Relaxed structures from a DFT study of gaseous ZnMe2(NH3); name: amminedimethylzinc

They can include metastable forms and fragments. An ion may have rearranged or come apart. Learned potentials proposed many of the starting structures.

The neutral form of ZnMe2(NH3) (2 C, 9 H, 1 N and 1 Zn atoms, singlet), relaxed in ωB97X-D3(BJ):
13
pbc="F F F"
Zn 0.053 -0.577 0.13
C 1.68 -0.986 -0.902
H 1.528 -0.79 -1.98
H 2.007 -2.034 -0.808
H 2.527 -0.352 -0.581
C -1.52 -0.766 1.3
H -1.643 -1.784 1.706
H -1.463 -0.078 2.163
H -2.452 -0.52 0.759
N -0.155 1.706 -0.392
H -1.124 1.955 -0.56
H 0.387 1.949 -1.214
H 0.176 2.276 0.379

The cation of ZnMe2(NH3) (2 C, 9 H, 1 N and 1 Zn atoms, charge +1, doublet), relaxed in ωB97X-D3(BJ):
13
pbc="F F F"
Zn 0.06 0.282 -0.235
C -0.307 -1.284 1.313
H -0.505 -0.727 2.232
H 0.66 -1.802 1.254
H -1.169 -1.776 0.842
C -0.026 1.962 0.76
H -1.022 2.061 1.216
H 0.744 1.957 1.545
H 0.153 2.791 0.059
N 0.318 -0.726 -1.993
H 0.796 -1.619 -1.877
H 0.867 -0.187 -2.663
H -0.57 -0.932 -2.452

The neutral form of ZnMe(NH3) (1 C, 6 H, 1 N and 1 Zn atoms, doublet), relaxed in ωB97X-D3(BJ):
9
pbc="F F F"
Zn 0.924 -1.039 0.13
C 1.107 0.546 -1.099
H 0.29 0.549 -1.83
H 1.051 1.476 -0.523
H 2.053 0.54 -1.646
N -1.122 -0.584 1.127
H -0.978 -0.012 1.953
H -1.699 -0.058 0.479
H -1.625 -1.418 1.409

The cation of ZnMe(NH3) (1 C, 6 H, 1 N and 1 Zn atoms, charge +1, singlet), relaxed in ωB97X-D3(BJ):
9
pbc="F F F"
Zn 0.032 0.012 -0.03
C 1.385 0.539 -1.273
H 0.928 0.76 -2.239
H 1.896 1.429 -0.903
H 2.107 -0.269 -1.392
N -1.381 -0.538 1.27
H -1.31 -0.036 2.156
H -2.322 -0.366 0.915
H -1.334 -1.532 1.495

The anion of ZnMe(NH3) (1 C, 6 H, 1 N and 1 Zn atoms, charge -1, singlet), relaxed in ωB97X-D3(BJ):
9
pbc="F F F"
Zn 1.718 -0.679 0.837
C 1.121 0.625 -0.772
H 0.565 0.091 -1.56
H 0.492 1.455 -0.414
H 2.013 1.066 -1.243
N -1.767 -0.713 0.702
H -1.206 -1.505 1.005
H -1.213 -0.28 -0.033
H -1.723 -0.06 1.479
